Relaxed structures: Nb2Te

Sheets with different numbers of (001) layers were taken from layered Nb2Te, stacked as in the bulk. Each sheet stands free in vacuum, and its atoms and in-plane lattice relaxed.

A sheet of Nb2Te (P4/nmm), 1 layer, relaxed in r2SCAN+D3(BJ):
6
Lattice="3.4724 0 0 0 3.4724 0 0 0 20.6992" pbc="T T F"
Te 0 1.736 6.566
Nb 1.736 0 8.031
Nb 0 1.736 9.596
Nb 1.736 0 11.103
Nb 0 1.736 12.668
Te 1.736 0 14.133

A sheet of Nb2Te (P4/nmm), 1 layer, relaxed in rVV10:
6
Lattice="3.5134 0 0 0 3.5134 0 0 0 20.6992" pbc="T T F"
Te 0 1.757 6.499
Nb 1.757 0 8.012
Nb 0 1.757 9.586
Nb 1.757 0 11.113
Nb 0 1.757 12.688
Te 1.757 0 14.201

A sheet of Nb2Te (P4/nmm), 1 layer, relaxed in r2SCAN+D3(BJ)-ATM:
6
Lattice="3.4768 0 0 0 3.4768 0 0 0 20.6992" pbc="T T F"
Te 0 1.738 6.567
Nb 1.738 0 8.03
Nb 0 1.738 9.596
Nb 1.738 0 11.103
Nb 0 1.738 12.669
Te 1.738 0 14.132

A sheet of Nb2Te (P4/nmm), 2 layers, relaxed in r2SCAN+D3(BJ):
12
Lattice="3.4729 0 0 0 3.4729 0 0 0 31.5983" pbc="T T F"
Te 0 1.736 6.72
Nb 1.736 0 8.18
Nb 0 1.736 9.746
Nb 1.736 0 11.25
Nb 0 1.736 12.829
Te 1.736 0 14.266
Te 0 1.736 17.332
Nb 1.736 0 18.769
Nb 0 1.736 20.348
Nb 1.736 0 21.852
Nb 0 1.736 23.419
Te 1.736 0 24.879

A sheet of Nb2Te (P4/nmm), 2 layers, relaxed in rVV10:
12
Lattice="3.5145 0 0 0 3.5145 0 0 0 31.5983" pbc="T T F"
Te 0 1.757 6.51
Nb 1.757 0 8.019
Nb 0 1.757 9.595
Nb 1.757 0 11.119
Nb 0 1.757 12.702
Te 1.757 0 14.202
Te 0 1.757 17.396
Nb 1.757 0 18.896
Nb 0 1.757 20.479
Nb 1.757 0 22.003
Nb 0 1.757 23.579
Te 1.757 0 25.088

A sheet of Nb2Te (P4/nmm), 2 layers, relaxed in r2SCAN+D3(BJ)-ATM:
12
Lattice="3.4779 0 0 0 3.4779 0 0 0 31.5983" pbc="T T F"
Te 0 1.739 6.669
Nb 1.739 0 8.128
Nb 0 1.739 9.695
Nb 1.739 0 11.201
Nb 0 1.739 12.778
Te 1.739 0 14.222
Te 0 1.739 17.377
Nb 1.739 0 18.82
Nb 0 1.739 20.397
Nb 1.739 0 21.904
Nb 0 1.739 23.47
Te 1.739 0 24.93
